Relaxed surfaces of Mg3Hf5B8 (P-3m1)

Miller indices refer to the conventional cell with roughly a = 3.1 Å, c = 48.4 Å. A slab's termination, or an adsorbate's site, needn't be the most stable one. Unless it was free, the lattice is the bulk crystal's, which may come from another functional.

A (0001) slab (16 B, 10 Hf and 6 Mg atoms), relaxed in r2SCAN:
32
Lattice="3.1489 0 0 -1.5744 2.727 0 0 0 60.7855" pbc="T T F"
Mg 0 1.818 7.396
Mg 1.574 0.909 10.043
Hf 0 1.818 12.679
B 0 0 14.356
B 1.574 0.909 14.361
Hf 0 1.818 16.101
B 0 0 17.838
B 1.574 0.909 17.839
Hf 0 1.818 19.574
B 0 0 21.311
B 1.574 0.909 21.31
Hf 0 1.818 23.048
B 0 0 24.793
B 1.574 0.909 24.788
Hf 0 1.818 26.473
Mg 1.574 0.909 29.085
Mg 0 1.818 31.7
Hf 1.574 0.909 34.313
B 0 0 35.992
B 0 1.818 35.998
Hf 1.574 0.909 37.738
B 0 0 39.475
B 0 1.818 39.475
Hf 1.574 0.909 41.211
B 0 0 42.948
B 0 1.818 42.947
Hf 1.574 0.909 44.684
B 0 0 46.43
B 0 1.818 46.425
Hf 1.574 0.909 48.107
Mg 0 1.818 50.742
Mg 1.574 0.909 53.389
